Relaxed structures: Fm-3m SrSe(100) on F-43m SiC(100)

1 cell of SrSe(100) on 2 of SiC(100), with [01-1] along [001]; the film is strained by −1.6% and −1.6% in the plane and +0.7% along its normal. The learned potential PET-MAD placed the film on the substrate, for up to three pairs of terminations. DFT then relaxed up to 6 Å on each side of the interface, with the rest of the substrate held and the rest of the film rigid, and the same atoms of each slab alone.

The interface (18 C, 6 Se, 18 Si and 6 Sr atoms), relaxed in r2SCAN+rVV10:
48
Lattice="3.0762 3.0762 0 -3.0762 3.0762 0 0 0 51.2" pbc="T T F"
Si 1.528 1.548 6.898
C 1.538 2.413 8.541
C -1.538 3.746 8.537
Si 0 0.004 9.478
Si -0.002 3.078 9.478
C -0.082 1.541 10.584
C 0.082 4.617 10.582
Si 1.538 1.54 11.645
Si -1.538 1.54 11.715
C -1.538 3.093 12.764
C 1.538 3.063 12.765
Si 0 0 13.85
Si 0 3.076 13.85
C 0 1.538 14.938
C 0 4.614 14.938
Si -1.538 1.538 16.025
Si 1.538 1.538 16.025
C -1.538 3.076 17.113
C 1.538 3.076 17.113
Si 0 0 18.201
Si 0 3.076 18.201
C 0 1.538 19.288
C 0 4.614 19.288
Si -1.538 1.538 20.376
Si 1.538 1.538 20.376
C -1.536 3.076 21.463
C 1.536 3.076 21.463
Si 0.001 0.001 22.549
Si 0 3.075 22.555
C 0 1.53 23.64
C 0 4.623 23.637
Si -1.534 4.612 24.736
Si 1.535 4.613 24.737
C -1.576 3.078 25.823
C 1.577 3.078 25.822
Si 0 3.031 26.535
Sr 0 6.057 28.118
Se 0 2.956 28.828
Se 0.004 6.058 31.748
Sr 0.004 2.983 31.886
Se 0.005 2.983 34.948
Sr 0.005 6.059 34.948
Sr 0.005 2.983 38.095
Se 0.005 6.059 38.095
Se 0.007 2.987 41.217
Sr 0.01 6.063 41.243
Sr 0.007 2.988 44.295
Se 0.007 6.065 44.379

The strained slab of Fm-3m SrSe(100) alone (6 Se and 6 Sr atoms), relaxed in r2SCAN+rVV10:
12
Lattice="3.0762 3.0762 0 -3.0762 3.0762 0 0 0 28.8" pbc="T T F"
Se 0.01 2.992 6.543
Sr 0.01 6.068 6.628
Sr 0.011 2.989 9.675
Se 0.01 6.066 9.703
Se 0.01 2.987 12.825
Sr 0.01 6.063 12.825
Sr 0.01 2.987 15.973
Se 0.01 6.063 15.973
Se 0.012 2.991 19.095
Sr 0.014 6.067 19.121
Sr 0.012 2.992 22.172
Se 0.012 6.069 22.257

The interface (18 C, 6 Se, 18 Si and 6 Sr atoms), relaxed in r2SCAN+rVV10:
48
Lattice="3.0762 3.0762 0 -3.0762 3.0762 0 0 0 50.4" pbc="T T F"
C -1.54 3.111 6.678
Si -2.813 3.08 7.837
Si -0.267 3.081 7.835
C -0.004 1.541 8.886
C 0.003 4.617 8.886
Si 1.538 1.551 9.985
Si 1.539 4.606 9.987
C -1.54 3.078 11.059
C 1.538 3.078 11.064
Si 0 0 12.156
Si -0.002 3.076 12.155
C 0 1.538 13.235
C 0 4.614 13.235
Si -1.538 1.538 14.322
Si 1.538 1.538 14.322
C -1.538 3.076 15.41
C 1.538 3.076 15.41
Si 0 0 16.497
Si 0 3.076 16.497
C 0 1.538 17.585
C 0 4.614 17.585
Si -1.538 1.538 18.673
Si 1.538 1.538 18.673
C -1.538 3.076 19.76
C 1.538 3.076 19.76
Si 0 3.077 20.849
Si 0 6.151 20.85
C -0.001 1.538 21.934
C 0 4.614 21.939
Si -1.532 1.538 23.027
Si 1.532 1.538 23.024
C -1.534 3.08 24.111
C 1.542 3.072 24.11
Si 0.01 3.096 25.204
Si 0.01 6.131 25.203
C 0.145 1.538 26.31
Se -0.887 1.537 28.038
Sr -0.895 4.613 27.991
Sr -0.645 1.535 31.17
Se -0.647 4.611 31.158
Se -0.644 1.534 34.289
Sr -0.644 4.611 34.289
Sr -0.644 1.534 37.437
Se -0.644 4.611 37.437
Se -0.641 1.539 40.559
Sr -0.639 4.615 40.585
Sr -0.641 1.539 43.636
Se -0.641 4.616 43.721
